Relaxed crystal structures

Eu2Pb (Pnma), relaxed in r2SCAN:
{"group": "Pnma", "cell": {"a": 7.464, "b": 5.514, "c": 9.954}, "sites": [["Eu", "4c", 0.0116, 0.25, 0.2147], ["Eu", "4c", 0.2028, 0.25, 0.584], ["Pb", "4c", 0.2425, 0.25, 0.9108]]}

Sr2Pb (Pnma), relaxed in r2SCAN:
{"group": "Pnma", "cell": {"a": 8.517, "b": 5.43, "c": 10.152}, "sites": [["Sr", "4c", 0.0198, 0.25, 0.1797], ["Sr", "4c", 0.1549, 0.25, 0.5749], ["Pb", "4c", 0.2517, 0.25, 0.895]]}

KYPb (Pnma), relaxed in r2SCAN:
{"group": "Pnma", "cell": {"a": 9.324, "b": 5.291, "c": 8.783}, "sites": [["K", "4c", 0.0108, 0.25, 0.1531], ["Y", "4c", 0.1424, 0.25, 0.5783], ["Pb", "4c", 0.3094, 0.25, 0.8875]]}

NaLuPb (P63/mmc), relaxed in r2SCAN:
{"group": "P6_3/mmc", "cell": {"a": 5.341, "c": 6.394}, "sites": [["Na", "2a", 0, 0, 0], ["Lu", "2c", "1/3", "2/3", 0.25], ["Pb", "2d", "1/3", "2/3", 0.75]]}

NaScPb (Pnma), relaxed in r2SCAN:
{"group": "Pnma", "cell": {"a": 8.08, "b": 4.839, "c": 8.673}, "sites": [["Na", "4c", 0.0179, 0.25, 0.1729], ["Sc", "4c", 0.1491, 0.25, 0.5758], ["Pb", "4c", 0.2838, 0.25, 0.8912]]}
